Relaxed crystal structures

Pt6AuZn5 (Immm), relaxed in r2SCAN:
{"group": "Immm", "cell": {"a": 4.05, "b": 7.166, "c": 12.029}, "sites": [["Pt", "4g", 0, 0.2716, 0], ["Pt", "8l", 0, 0.2359, 0.3301], ["Au", "2b", 0, 0.5, 0.5], ["Zn", "2c", 0.5, 0.5, 0], ["Zn", "4i", 0, 0, 0.1588], ["Zn", "4j", 0.5, 0, 0.3265]]}

Ce3Pt8Au (R3m), relaxed in r2SCAN:
{"group": "R3m", "cell": {"a": 5.429, "c": 26.714}, "sites": [["Ce", "3a", 0, 0, 0], ["Ce", "3a", 0, 0, 0.1294], ["Ce", "3a", 0, 0, 0.5176], ["Pt", "3a", 0, 0, 0.3193], ["Pt", "3a", 0, 0, 0.8195], ["Pt", "9b", 0.1667, 0.8333, 0.4034], ["Pt", "9b", 0.1682, 0.8318, 0.9024], ["Au", "3a", 0, 0, 0.6375]]}

Pt3AuB (P-62m), relaxed in r2SCAN:
{"group": "P-62m", "cell": {"a": 9.435, "c": 2.792}, "sites": [["Pt", "3f", 0.1753, 0, 0], ["Pt", "6k", 0.1664, 0.485, 0.5], ["Au", "3f", 0.649, 0, 0], ["B", "1b", 0, 0, 0.5], ["B", "2c", "1/3", "2/3", 0]]}

HfPtAu (P4/nmm), relaxed in r2SCAN:
{"group": "P4/nmm", "origin": 2, "cell": {"a": 3.509, "c": 8.659}, "sites": [["Hf", "2c", 0.25, 0.25, 0.2353], ["Pt", "2c", 0.25, 0.25, 0.9081], ["Au", "2c", 0.25, 0.25, 0.5832]]}

Pt3AuBi8 (R-3), relaxed in r2SCAN:
{"group": "R-3", "cell": {"a": 9.66, "c": 11.8}, "sites": [["Pt", "9d", 0.5, 0, 0.5], ["Au", "3b", 0, 0, 0.5], ["Bi", "6c", 0, 0, 0.129], ["Bi", "18f", 0.0055, 0.2591, 0.6259]]}

Ac3Pt8Au (R3m), relaxed in r2SCAN:
{"group": "R3m", "cell": {"a": 5.56, "c": 27.275}, "sites": [["Ac", "3a", 0, 0, 0], ["Ac", "3a", 0, 0, 0.1306], ["Ac", "3a", 0, 0, 0.5202], ["Pt", "3a", 0, 0, 0.3197], ["Pt", "3a", 0, 0, 0.8202], ["Pt", "9b", 0.1667, 0.8333, 0.4037], ["Pt", "9b", 0.1686, 0.8314, 0.9032], ["Au", "3a", 0, 0, 0.6415]]}

Er2PtAu (Pmc21), relaxed in r2SCAN:
{"group": "Pmc2_1", "cell": {"a": 4.556, "b": 5.521, "c": 7}, "sites": [["Er", "2a", 0, 0.1149, 0], ["Er", "2b", 0.5, 0.4021, 0.3692], ["Pt", "2a", 0, 0.4037, 0.6417], ["Au", "2b", 0.5, 0.0902, 0.7241]]}

LaPtAu2 (C2/c), relaxed in r2SCAN:
{"group": "C2/c", "cell": {"a": 5.342, "b": 13.767, "c": 5.354, "beta": 118.36}, "sites": [["La", "4e", 0, 0.1348, 0.25], ["Pt", "4e", 0, 0.7523, 0.25], ["Au", "8f", 0.1747, 0.4213, 0.0916]]}

Pt2AuPb4 (R-3m), relaxed in r2SCAN:
{"group": "R-3m", "cell": {"a": 4.59, "c": 28.368}, "sites": [["Pt", "6c", 0, 0, 0.0982], ["Au", "3a", 0, 0, 0], ["Pb", "6c", 0, 0, 0.2011], ["Pb", "6c", 0, 0, 0.3848]]}
